Relaxed structures: amorphous SiO2/HfO2 with an oxide layer of 75% W and 25% Ti

Each slab has the added oxide between SiO2 below and HfO2 above. Learned potentials melted, quenched and relaxed it. DFT then relaxed only its middle, for up to 12 steps.

A slab (Hf24O118Si24Ti2W6), relaxed in r2SCAN:
174
Lattice="10.5 0 0 0 10.5 0 0 0 30" pbc="T T F"
O 7.008 1.477 5.143
O 7.602 4.289 5.176
O 7.91 9.407 5.229
O 3.692 1.853 5.344
O 3.615 4.779 5.444
O 8.846 6.849 5.402
O 2.352 7.379 5.519
O 5.194 10.15 5.547
O 0.074 8.82 5.752
O 2.514 9.981 5.846
Si 6.789 10.482 5.788
Si 7.038 2.917 5.913
Si 7.943 5.652 6.049
Si 9.007 8.393 5.955
Si 3.836 0.393 6.097
Si 3.943 3.288 6.098
Si 1.629 8.667 6.24
Si 2.973 6.073 6.266
O 6.534 6.389 6.361
O 5.534 3.272 6.454
O 1.665 5.462 7.018
O 8.116 2.613 7.079
O 2.869 3.189 7.328
O 4.109 6.675 7.272
O 8.678 5.124 7.413
O 6.96 10.434 7.409
O 0.127 3.354 7.632
O 8.649 8.45 7.553
O 3.984 0.674 7.703
Si 5.672 6.67 7.692
Si 1.584 4.051 7.796
Si 9.042 3.619 7.927
O 1.655 8.47 7.866
Si 7.398 9.168 8.329
O 6.181 8.06 8.388
O 5.913 5.393 8.66
Si 3.864 0.518 9.273
O 1.871 4.137 9.418
Si 1.909 8.718 9.43
O 8.834 3.728 9.53
O 3.245 9.588 9.608
O 2.936 1.706 9.799
O 5.322 0.572 9.911
O 7.58 9.677 9.851
O 0.678 9.549 10.082
Si 5.487 5.02 10.186
O 2.233 7.305 10.179
Si 2.853 3.221 10.347
O 4.361 3.854 10.344
O 4.795 6.406 10.658
Si 6.541 0.039 10.785
Si 8.453 4.362 10.991
O 6.835 4.62 10.996
O 7.246 1.373 11.317
Si 3.401 6.955 11.255
O 9.181 5.768 11.429
Si 0.208 9.806 11.623
O 9.613 0.504 11.799
O 2.195 2.967 11.821
O 8.925 3.186 12.032
O 3.751 8.334 12.006
O 10.112 8.315 11.992
O 6.037 9.692 12.069
Si 8.518 1.625 12.268
O 2.908 5.847 12.315
O 1.493 0.024 12.408
Si 9.655 6.852 12.595
Si 5.006 8.778 12.901
Ti 1.917 1.692 13.113
O 5.831 7.453 13.387
O 0.346 6.188 13.468
O 8.38 7.093 13.598
O 8.154 1.402 13.813
O 3.438 1.673 14.009
Hf 2.11 5.565 14.029
O 4.365 9.44 14.225
O 1.427 3.546 14.292
O 0.069 8.896 14.408
O 0.593 1.224 14.638
O 5.891 2.294 14.729
O 6.751 5.19 14.835
W 6.931 6.864 14.802
O 3.845 4.387 14.969
O 2.658 7.014 15.23
W 4.273 2.751 15.443
W 7.299 1.183 15.54
O 9.497 3.494 15.553
W 0.13 10.112 15.565
O 8.887 0.046 15.804
W 0.582 2.981 15.846
Hf 3.824 8.465 15.812
O 5.531 7.421 15.962
O 6.229 10.408 16.034
O 8.18 7.308 16.23
O 1.899 9.833 16.194
O 2.709 2.059 16.391
O 7.617 2.141 16.933
O 4.979 2.807 17.099
O 1.145 4.248 17.062
O 0.327 1.578 17.15
O 10.219 8.901 17.249
Si 9.238 7.563 17.365
O 3.87 9.48 17.601
Hf 2.462 0.597 17.745
O 10.256 6.355 17.676
Ti 0.427 5.006 18.651
O 9.387 4.011 18.927
O 6.522 4.376 18.907
O 3.378 7.195 18.873
O 8.657 7.942 18.855
O 8.915 0.501 19.042
O 6.277 0.705 19.018
O 3.925 4.316 18.989
O 3.845 0.993 19.06
Hf 10.183 2.081 19.144
O 5.982 7.743 19.055
O 1.03 0.387 19.222
Hf 5.243 2.553 19.198
Hf 5.072 9.652 19.243
Hf 5.241 5.873 19.298
Hf 10.143 9.424 19.333
O 1.291 3.207 19.516
O 1.484 5.76 20.047
O 1.123 8.31 20.179
Hf 7.888 4.292 20.482
W 2.664 7.474 20.46
Hf 7.607 0.693 20.592
Hf 2.74 4.054 20.554
Hf 7.561 7.67 20.599
O 6.724 2.534 20.663
O 3.764 8.968 20.774
O 6.51 9.456 20.839
O 9.233 2.318 20.946
O 6.498 5.915 20.854
O 4.073 2.653 20.977
O 3.85 5.95 21.016
O 9.011 5.956 20.966
O 9.085 9.333 21.023
O 2.69 4.141 22.649
O 7.94 4.131 22.65
O 2.69 0.647 22.656
O 7.94 0.63 22.655
O 2.69 7.649 22.653
O 7.94 7.633 22.654
O 5.219 0.638 22.849
O 5.219 4.138 22.845
O 5.219 7.641 22.847
O 10.469 0.64 22.851
O 10.469 4.138 22.851
O 10.467 7.643 22.853
Hf 4.104 2.389 23.134
Hf 9.355 2.387 23.137
Hf 4.107 5.89 23.131
Hf 9.357 5.887 23.136
Hf 4.103 9.39 23.138
Hf 9.353 9.39 23.14
Hf 1.44 0.643 24.243
Hf 6.689 0.633 24.24
Hf 1.445 4.14 24.238
Hf 6.692 4.133 24.235
Hf 1.442 7.643 24.24
Hf 6.69 7.633 24.238
O 2.737 2.396 24.611
O 7.984 2.382 24.608
O 2.74 5.893 24.604
O 7.989 5.877 24.608
O 2.735 9.394 24.613
O 7.984 9.378 24.614
O 0.294 2.392 24.667
O 5.543 2.386 24.662
O 0.299 5.892 24.662
O 5.546 5.887 24.659
O 0.292 9.395 24.669
O 5.542 9.386 24.666

A slab (Hf24O118Si24Ti2W6), relaxed in r2SCAN:
174
Lattice="10.5 0 0 0 10.5 0 0 0 30" pbc="T T F"
O 0.666 5.363 5.095
O 9.705 2.914 5.177
O 4.953 0.424 5.536
O 2.442 7.147 5.465
O 10.183 0.298 5.604
O 7.594 1.298 5.615
O 0.193 8.203 5.702
O 2.316 9.972 5.702
Si 10.303 4.247 5.911
O 4.221 5.457 5.943
Si 0.956 6.766 5.918
Si 9.18 1.547 5.954
O 5.508 2.968 6.071
Si 6.073 1.426 6.218
O 6.653 5.391 6.209
O 4.506 8.368 6.164
Si 0.749 9.684 6.167
Si 3.874 9.891 6.239
O 9.153 5.271 6.37
Si 3.725 6.947 6.401
Si 5.353 4.503 6.588
O 0.578 3.699 7.232
Si 7.882 5.614 7.214
O 0.909 6.389 7.518
O 9.308 1.839 7.552
O 6.154 0.969 7.784
O 0.769 9.697 7.801
O 3.804 10.355 7.803
O 7.91 7.113 7.865
O 3.369 6.848 7.997
O 5.13 4.514 8.209
Si 10.492 2.656 8.328
O 7.689 4.542 8.435
O 1.204 1.643 8.705
Si 2.011 6.292 8.703
Si 4.909 0.551 8.752
Si 0.888 0.114 9.114
Si 6.307 4.773 9.278
O 1.972 4.882 9.524
Si 7.725 7.164 9.459
O 9.647 2.841 9.723
O 4.274 1.589 9.795
O 6.382 6.34 9.806
O 5.684 9.969 9.758
O 9.979 0.202 9.914
O 1.685 7.372 9.878
O 1.9 9.927 10.137
O 9.057 6.616 10.236
O 7.916 8.686 10.213
O 6.256 3.718 10.417
Si 9.289 1.485 10.614
O 7.75 0.916 10.704
Si 6.917 10.024 10.785
Si 1.62 8.549 10.959
Si 2.084 4.527 11.169
O 2.926 3.14 11.306
Si 9.139 7.805 11.346
Si 4.005 1.942 11.393
O 0.048 8.484 11.53
O 0.517 4.298 11.718
O 2.989 5.693 11.827
Si 6.473 3.516 12.008
O 9.918 1.887 12.058
O 5.452 2.218 12.15
O 3.297 0.737 12.223
O 8.113 3.611 12.209
O 2.571 8.64 12.232
O 6.656 9.587 12.294
Si 9.782 3.479 12.47
O 8.182 7.549 12.559
O 5.387 7.34 12.701
O 5.773 4.708 12.795
Ti 4.37 5.796 13.172
Si 6.715 8.149 13.153
W 2.967 9.975 13.613
O 9.974 3.866 14.027
O 3.203 4.468 14.016
O 4.425 10.25 14.469
O 1.649 0.185 14.561
O 6.949 8.142 14.704
O 2.856 8.258 14.701
O 4.796 6.018 15.042
O 7.995 5.654 15.055
W 9.045 4.367 15.608
W 3.594 3.906 15.719
O 2.573 2.401 15.845
Ti 6.279 6.696 15.844
O 5.191 3.336 15.912
O 7.843 3.192 16.143
O 7.476 0.74 16.312
O 10.152 2.278 16.26
W 3.513 8.46 16.405
Hf 1.348 1.091 16.642
O 5.273 8.172 16.608
O 9.877 4.964 17.035
O 2.964 4.797 17.123
O 2.799 10.035 17.05
W 8.622 1.61 17.221
O 6.469 5.701 17.263
O 2.661 7.307 17.29
O 10.044 0.228 17.447
O 9.767 8.18 17.747
O 1.733 1.276 18.548
O 8.304 2.891 18.616
O 8.099 0.428 18.805
W 9.592 9.436 18.88
O 4.671 0.834 19.011
O 4.566 3.605 19.006
O 1.081 3.65 19.043
O 4.482 6.127 19.009
O 1.08 6.168 18.986
O 4.517 8.862 19.015
O 7.788 8.577 19.11
Hf 2.808 4.921 19.247
Hf 6.127 4.977 19.176
O 1.01 9.226 19.238
Hf 9.997 4.939 19.277
O 8.102 5.623 19.266
Hf 2.921 10.224 19.333
Hf 6.228 10.027 19.421
O 9.987 1.035 20.38
Hf 1.147 2.217 20.446
Hf 8.245 2.068 20.537
Hf 4.66 2.273 20.484
Hf 1.108 7.514 20.505
Hf 4.492 7.468 20.532
Hf 8.048 7.194 20.597
O 6.469 1.034 20.736
O 2.847 1.077 20.816
O 6.428 3.571 20.836
O 2.771 6.342 20.808
O 6.217 6.315 20.765
O 9.918 6.32 20.834
O 9.65 8.8 20.763
O 2.863 3.622 20.934
O 9.755 3.582 20.912
O 2.834 8.868 20.957
O 6.19 8.863 21.026
O 1.066 2.469 22.627
O 4.569 2.466 22.622
O 8.068 2.47 22.622
O 1.075 7.719 22.609
O 4.569 7.718 22.62
O 8.068 7.72 22.613
O 1.074 4.994 22.811
O 4.572 4.994 22.812
O 8.072 4.997 22.81
O 1.072 10.249 22.806
O 4.574 10.245 22.818
O 8.07 10.247 22.813
Hf 2.822 3.878 23.105
Hf 6.322 3.88 23.101
Hf 9.821 3.882 23.106
Hf 2.821 9.131 23.098
Hf 6.322 9.132 23.103
Hf 9.822 9.135 23.091
Hf 1.071 1.214 24.207
Hf 4.572 1.217 24.207
Hf 8.072 1.219 24.205
Hf 1.075 6.471 24.195
Hf 4.573 6.465 24.202
Hf 8.073 6.47 24.198
O 2.818 0.068 24.626
O 6.324 0.069 24.634
O 9.824 0.07 24.623
O 2.821 2.511 24.581
O 6.319 2.511 24.576
O 9.815 2.514 24.583
O 2.824 5.32 24.627
O 6.323 5.319 24.626
O 9.824 5.325 24.625
O 2.816 7.763 24.572
O 6.325 7.76 24.575
O 9.823 7.765 24.562

A slab (Hf24O118Si24Ti2W6), relaxed in r2SCAN:
174
Lattice="10.5 0 0 0 10.5 0 0 0 31" pbc="T T F"
O 9.567 7.525 5.423
O 6.724 8.22 5.402
O 1.742 6.793 5.879
O 4.538 7.1 5.923
Si 8.147 7.855 6.191
Si 5.357 8.448 6.34
Si 0.199 6.823 6.402
O 7.968 3.675 6.572
O 10.166 5.298 6.651
Si 3.17 6.574 6.652
O 4.016 9.436 6.683
O 6.979 1.038 6.864
O 5.403 3.307 6.852
O 3.407 5.007 6.903
O 7.877 6.436 7.036
O 8.493 9.266 6.973
Si 6.842 2.643 7.2
Si 8.683 5.002 7.258
O 6.141 8.973 7.697
Si 7.304 10.127 7.685
Si 4.506 4.257 7.819
O 0.11 7.643 7.804
O 3.148 7.397 8.056
Si 3.329 9.028 8.131
O 1.824 9.548 8.38
O 5.345 5.358 8.732
O 6.963 2.756 8.81
O 3.683 3.305 8.83
O 8.854 4.557 8.831
Si 0.592 8.653 8.967
O 7.638 0.006 9.212
O 4.172 9.455 9.447
O 9.391 1.949 9.457
O 10.077 9.801 9.451
Si 8.35 3.202 9.588
Si 9 0.419 9.94
O 1.045 7.756 10.205
O 1.909 4.401 10.334
Si 5.404 5.687 10.323
Si 3.297 3.609 10.357
O 4.866 7.179 10.503
Si 4.718 8.761 10.835
O 4.477 4.541 10.984
O 6.193 9.364 11.11
O 3.313 2.274 11.238
O 8.152 3.469 11.17
O 6.779 5.607 11.182
Hf 1.567 6.137 11.161
O 8.341 0.485 11.443
Si 6.831 0.083 11.96
O 5.601 1.19 12.044
Si 7.448 4.512 12.188
O 3.822 8.832 12.201
O 0.154 5.716 12.33
O 3.018 6.255 12.364
Si 4.13 1.714 12.508
O 3.065 0.638 13.128
O 6.403 3.761 13.149
O 8.415 5.148 13.3
O 1.313 8.891 13.364
Ti 4.292 6.772 13.539
O 7.111 10.096 13.466
O 5.941 7.664 13.645
Si 9.883 5.618 13.712
O 4.194 2.742 13.752
W 2.982 9.517 14.004
Si 5.272 3.807 14.294
O 9.882 7.056 14.436
Si 6.212 9.088 14.351
O 10.376 1.83 14.47
O 4.62 5.258 14.467
O 3.291 7.726 14.631
O 4.768 9.817 14.622
O 0.157 4.559 14.692
Ti 0.397 8.443 14.921
O 9.645 9.588 15.483
O 2.109 9.815 15.601
W 0.116 2.984 15.681
O 7.049 8.941 15.713
O 5.754 3.406 15.806
O 8.374 5.607 16.517
O 1.147 7.704 16.514
Si 8.384 9.396 16.465
O 9.088 2.963 16.599
O 1.302 2.115 16.788
O 1.103 4.75 17.224
O 8.148 0.143 17.394
O 8.639 8.084 17.446
O 3.602 3.446 17.456
O 3.712 8.301 17.511
O 6.027 7.203 17.564
W 1.936 8.921 17.623
W 5.395 3.39 17.667
W 7.737 6.549 17.783
O 6.269 1.865 17.87
O 6.537 4.759 18.049
O 2.529 0.272 18.058
O 3.579 5.965 18.118
Hf 8.373 1.932 18.232
O 0.31 9.412 18.305
Si 1.412 1.508 18.391
W 2.286 4.677 18.474
Si 4.648 7.289 18.518
O 10.287 1.403 18.648
O 1.902 2.881 19.211
O 2.172 8.26 19.403
O 5.104 3.433 19.628
O 8.189 6.165 19.553
O 8.144 3.356 19.692
O 4.901 8.622 19.672
O 1.551 5.576 19.826
O 5.227 6.274 19.841
O 8.216 0.821 19.999
O 1.479 0.644 20.148
O 4.917 0.653 20.092
O 8.328 8.845 20.067
Hf 9.996 10.108 20.126
Hf 6.659 4.674 20.272
Hf 3.238 10.013 20.318
Hf 6.619 9.949 20.472
O 0.003 8.498 21.219
Hf 1.493 7.061 21.406
Hf 1.475 2.245 21.541
Hf 4.839 2.199 21.495
Hf 8.52 2.265 21.538
O 10.258 3.213 21.529
Hf 8.551 7.326 21.462
O 3.166 3.241 21.605
Hf 4.834 7.335 21.551
O 3.171 8.556 21.68
O 6.621 3.292 21.752
O 6.563 8.49 21.794
O 10.029 0.692 21.902
O 6.857 5.967 21.879
O 10.174 6.137 21.934
O 3.227 0.727 21.982
O 6.692 0.724 21.993
O 3.234 6.068 21.972
O 1.443 1.902 23.606
O 4.955 1.903 23.603
O 8.448 1.909 23.603
O 1.452 7.152 23.598
O 4.947 7.154 23.6
O 8.447 7.157 23.597
O 1.449 4.622 23.794
O 4.948 4.625 23.79
O 8.448 4.63 23.798
O 1.446 9.875 23.795
O 4.947 9.876 23.799
O 8.447 9.88 23.794
Hf 3.197 0.489 24.086
Hf 6.697 0.495 24.088
Hf 10.197 0.494 24.087
Hf 3.198 5.74 24.081
Hf 6.697 5.743 24.08
Hf 10.199 5.741 24.081
Hf 1.447 3.155 25.189
Hf 4.949 3.157 25.185
Hf 8.447 3.156 25.189
Hf 1.446 8.402 25.184
Hf 4.946 8.404 25.187
Hf 8.446 8.407 25.182
O 3.2 1.86 25.555
O 6.702 1.862 25.563
O 10.195 1.861 25.564
O 3.198 4.302 25.611
O 6.695 4.305 25.61
O 10.199 4.304 25.612
O 3.198 7.108 25.556
O 6.696 7.111 25.555
O 10.2 7.11 25.552
O 3.194 9.55 25.614
O 6.697 9.553 25.612
O 10.195 9.552 25.611

A slab (Hf24O118Si24Ti2W6), relaxed in r2SCAN:
174
Lattice="10.5 0 0 0 10.5 0 0 0 30" pbc="T T F"
O 8.241 4.316 5.016
O 5.349 4.508 5.148
O 0.232 5.026 5.135
O 10.277 2.437 5.537
O 2.716 5.594 5.549
O 0.695 7.567 5.605
Si 9.689 3.949 5.721
Si 6.854 4.629 5.83
O 0.072 10.287 5.784
O 8.18 1.117 5.978
Si 1.188 6.043 5.953
O 2.595 9.152 5.964
Si 3.985 4.705 6.074
O 5.634 1.477 6.197
Si 9.772 1.103 6.336
O 3.477 3.138 6.312
O 6.851 6.189 6.34
Si 0.996 9.025 6.272
O 5.046 8.304 6.777
Si 7.044 1.832 6.892
Si 4.295 1.884 7.01
O 6.988 3.467 6.982
Si 3.743 9.258 7.114
O 3.729 0.395 7.327
O 9.613 4.097 7.349
O 4.532 5.652 7.324
Si 5.669 6.847 7.28
O 0.929 5.877 7.564
O 0.747 9.041 7.883
O 9.845 1.242 7.987
O 7.288 1.22 8.388
O 4.702 2.615 8.394
Si 10.188 5.199 8.387
O 3.22 8.6 8.507
O 8.946 6.193 8.671
O 6.398 7.083 8.705
O 8.288 8.985 8.654
Si 8.599 0.227 8.751
Si 7.933 7.398 9.161
Si 1.784 9.005 9.229
O 2.963 4.285 9.385
Si 4.474 3.699 9.581
O 0.286 4.598 9.735
O 5.601 4.854 9.806
O 1.707 10.477 9.977
O 9.043 0.174 10.261
Si 1.706 4.21 10.414
O 1.606 7.862 10.393
O 7.631 6.824 10.698
O 1.492 2.651 10.861
O 4.409 2.814 10.912
Si 6.43 5.681 10.979
Si 1.576 1.054 11.235
O 2.014 5.392 11.513
O 8.696 2.304 11.566
Si 9.123 0.759 11.745
O 5.63 0.686 11.844
O 7.098 4.459 11.79
Si 1.889 7.018 11.796
O 5.365 6.445 11.899
Si 4.401 1.713 12.05
O 0.227 0.676 12.101
O 2.96 0.951 12.103
Si 8.187 3.519 12.489
O 3.219 7.573 12.611
O 8.052 10.398 12.64
O 9.486 4.499 12.695
O 0.506 7.161 12.679
O 5.721 8.88 12.932
Si 4.841 7.489 13.019
Si 6.436 10.342 12.99
O 4.749 2.571 13.392
Ti 9.766 6.057 13.495
O 7.585 2.818 13.799
O 6.209 0.637 14.403
O 8.243 6.431 14.362
O 5.211 6.932 14.506
W 5.939 2.533 14.83
O 0.416 5.29 14.779
O 6.036 4.328 15.055
O 2.921 0.011 15.582
Hf 6.675 6.175 15.631
O 1.973 2.838 15.663
O 4.496 2.37 15.944
W 0.925 4.253 16.116
O 9.85 3.136 16.345
O 2.58 5.263 16.42
O 7.181 2.28 16.478
O 8.759 10.253 16.507
W 2.953 1.346 16.619
O 7.456 7.788 16.77
O 7.83 4.845 16.927
O 3.499 7.892 17.027
O 5.199 5.599 17.373
W 8.359 3.221 17.47
O 1.41 1.265 17.61
O 0.403 5.012 17.621
W 3.505 6.304 17.615
W 8.53 8.988 17.614
O 10.134 8.18 17.852
O 4.125 0.996 17.958
O 9.118 1.962 18.752
O 6.729 3.104 19.009
O 2.159 6.137 18.985
O 7.212 9.495 18.955
O 8.976 4.279 19.154
O 9.587 9.983 19.342
Hf 0.5 1.137 19.424
O 4.448 6.687 19.416
O 1.589 9.848 19.382
O 4.202 3.264 19.465
O 6.939 6.532 19.469
Hf 5.332 1.498 19.552
O 1.205 3.069 19.6
Hf 5.719 4.829 19.66
Hf 0.422 4.928 19.684
Ti 0.292 8.471 19.786
O 4.693 9.972 19.751
O 9.983 6.726 19.876
Hf 5.805 8.252 19.892
O 7.062 1.232 20.736
Hf 8.342 2.976 20.686
Hf 3.008 9.935 20.898
Hf 8.286 10.104 20.933
O 1.913 1.187 21.005
Hf 2.828 3.05 20.967
Hf 8.308 6.35 20.953
Hf 3.06 6.503 20.973
O 1.851 8.123 20.985
O 7.109 4.625 21.121
O 1.861 4.888 21.227
O 9.636 1.333 21.29
O 4.365 1.454 21.328
O 4.481 4.926 21.349
O 7.207 8.318 21.286
O 9.661 4.685 21.418
O 4.403 8.202 21.441
O 9.782 8.617 21.389
O 3.265 3.073 23.036
O 8.514 3.067 23.037
O 3.264 6.568 23.036
O 8.513 6.57 23.036
O 3.263 10.067 23.035
O 8.513 10.069 23.037
O 0.544 3.068 23.232
O 5.793 3.068 23.234
O 0.542 6.564 23.233
O 5.792 6.57 23.231
O 0.54 10.066 23.233
O 5.793 10.069 23.233
Hf 4.681 1.317 23.517
Hf 9.929 1.318 23.519
Hf 4.679 4.819 23.519
Hf 9.929 4.815 23.519
Hf 4.679 8.319 23.518
Hf 9.928 8.315 23.518
Hf 2.017 3.067 24.622
Hf 7.266 3.067 24.623
Hf 2.016 6.565 24.622
Hf 7.265 6.568 24.621
Hf 2.015 10.066 24.62
Hf 7.267 10.068 24.623
O 0.872 1.318 25.045
O 3.313 1.319 24.988
O 6.121 1.317 25.048
O 8.563 1.321 24.994
O 0.87 4.816 25.049
O 3.312 4.821 24.994
O 6.119 4.819 25.046
O 8.56 4.819 24.991
O 0.872 8.316 25.043
O 3.313 8.318 24.993
O 6.122 8.32 25.045
O 8.564 8.318 24.994

A slab (Hf24O118Si24Ti2W6), relaxed in r2SCAN:
174
Lattice="10.5 0 0 0 10.5 0 0 0 30" pbc="T T F"
O 6.974 1.133 5.044
O 4.211 0.313 5.225
O 9.504 0.503 5.234
O 8.792 3.213 5.234
O 1.548 0.157 5.268
Si 8.408 1.641 5.633
O 10.424 8.464 5.762
Si 5.689 0.572 5.895
Si 2.854 0.858 5.941
O 9.564 5.928 5.882
Si 0.152 10.073 5.928
O 3.076 2.492 6.016
Si 8.686 4.574 6.179
O 7.142 5.053 6.161
O 6.045 9.573 6.389
Si 9.586 7.378 6.659
O 4.683 4.481 6.778
O 8.088 7.968 6.759
O 5.433 1.809 6.931
Si 4.251 2.934 7.077
Si 5.97 5.375 7.225
O 8.391 1.663 7.268
O 5.741 6.997 7.304
Si 6.633 8.383 7.302
O 2.651 0.529 7.551
O 0.504 2.255 7.606
O 0.215 10.229 7.563
O 9.149 4.119 7.673
Si 9.465 2.589 8.07
Si 1.196 0.878 8.185
O 10.138 7.206 8.193
O 3.826 2.789 8.617
O 6.43 4.784 8.66
O 6.766 9.087 8.744
O 1.338 0.609 9.748
O 9.368 2.139 9.659
Si 0.129 6.947 9.661
O 0.267 5.355 9.91
Si 5.856 5.481 10.033
O 1.593 7.603 9.982
Si 3.667 3.511 10.088
O 4.306 5.007 10.083
O 5.803 7.08 10.068
Si 6.208 8.633 10.181
O 2.137 3.701 10.647
O 4.981 9.564 10.627
O 9.515 7.531 10.687
O 9.502 10.175 11.013
Si 9.408 1.348 11.085
O 4.523 2.714 11.214
Si 1.049 4.778 11.204
O 6.81 5.031 11.257
O 7.326 8.838 11.299
Ti 1.283 0.053 11.469
Si 1.979 7.593 11.589
Si 8.901 8.734 11.563
O 3.015 0.149 11.925
O 8.081 1.734 11.896
O 0.281 1.508 11.98
O 1.708 6.043 12.025
O 3.479 8.003 12.008
Si 4.154 9.497 12.018
O 1.034 8.813 12.129
O 10.385 4.199 12.198
Si 4.72 2.953 12.815
Si 6.674 5.055 12.872
O 5.181 4.497 13.172
O 8.938 8.382 13.152
O 5.98 2.014 13.318
O 5.082 9.704 13.313
Si 7.675 2.215 13.393
O 7.715 3.933 13.47
O 7.144 6.458 13.52
O 3.395 2.562 13.586
O 9.36 2.462 14.007
W 10.083 4.205 14.087
O 9.658 6.001 14.145
Si 8.49 7.183 14.143
O 1.279 3.93 14.329
O 7.718 0.993 14.6
O 2.508 0.283 14.776
Ti 2.103 2.097 14.811
Hf 5.888 0.073 14.851
O 0.373 8.871 15.147
O 0.474 1.262 15.691
O 8.3 7.64 15.664
O 4.893 1.391 15.89
Hf 9.115 1.876 16.045
O 9.817 3.921 15.999
W 1.466 9.815 16.039
O 2.65 2.744 16.327
O 5.731 9.272 16.286
O 7.307 3.02 16.383
O 2.787 8.63 16.434
O 6.443 5.826 16.567
O 8.414 0.324 17.087
O 1.599 5.292 17.102
O 4.765 3.755 17.272
O 4.12 6.437 17.271
W 4.047 1.926 17.42
W 6.559 4.272 17.414
Hf 7.994 7.096 17.541
O 3.002 0.414 17.605
Hf 4.5 8.42 17.564
O 0.622 10.088 17.678
O 8.343 5.06 17.817
Hf 10.391 4.665 18.042
W 2.833 5.797 18.36
O 10.492 2.67 18.46
O 5.357 1.528 18.591
O 9.888 6.739 18.551
O 6.28 7.567 18.588
O 8.501 8.82 18.646
W 8.418 0.115 18.919
O 8.036 1.991 18.933
O 2.822 2.479 18.936
O 2.435 7.452 18.918
Hf 1.39 0.94 18.994
O 6.426 4.046 19.27
O 4.458 9.194 19.407
O 1.427 4.875 19.552
O 3.873 4.99 19.647
O 9.915 0.494 19.878
O 6.934 10.389 20.064
Hf 6.263 2.323 20.25
O 9.488 4.674 20.167
O 2.079 10.278 20.347
Hf 9.643 2.732 20.435
Hf 6.18 8.419 20.445
Hf 9.764 6.631 20.515
Hf 2.782 3.56 20.642
Hf 2.769 8.519 20.664
O 1.079 2.35 20.991
O 7.959 7.356 21.014
O 4.436 2.405 21.105
O 1.019 7.408 21.13
O 4.535 7.519 21.193
O 7.957 2.178 21.28
O 2.744 3.469 22.782
O 6.255 3.467 22.784
O 9.752 3.468 22.785
O 2.748 8.716 22.777
O 6.256 8.716 22.779
O 9.75 8.717 22.778
O 2.746 0.94 22.976
O 6.252 0.939 22.974
O 9.748 0.94 22.979
O 2.75 6.188 22.977
O 6.248 6.187 22.973
O 9.747 6.188 22.977
Hf 0.998 2.055 23.268
Hf 4.499 2.053 23.261
Hf 8 2.057 23.266
Hf 0.998 7.303 23.259
Hf 4.5 7.303 23.262
Hf 7.999 7.305 23.259
Hf 2.747 4.717 24.368
Hf 6.248 4.719 24.367
Hf 9.748 4.718 24.37
Hf 2.747 9.964 24.363
Hf 6.251 9.968 24.363
Hf 9.748 9.965 24.365
O 1 3.421 24.744
O 4.495 3.422 24.732
O 8.003 3.422 24.743
O 1.001 8.668 24.733
O 4.5 8.671 24.732
O 8.002 8.671 24.735
O 0.997 0.611 24.794
O 4.499 0.612 24.786
O 7.998 0.614 24.793
O 0.997 5.864 24.791
O 4.5 5.865 24.794
O 7.995 5.866 24.791
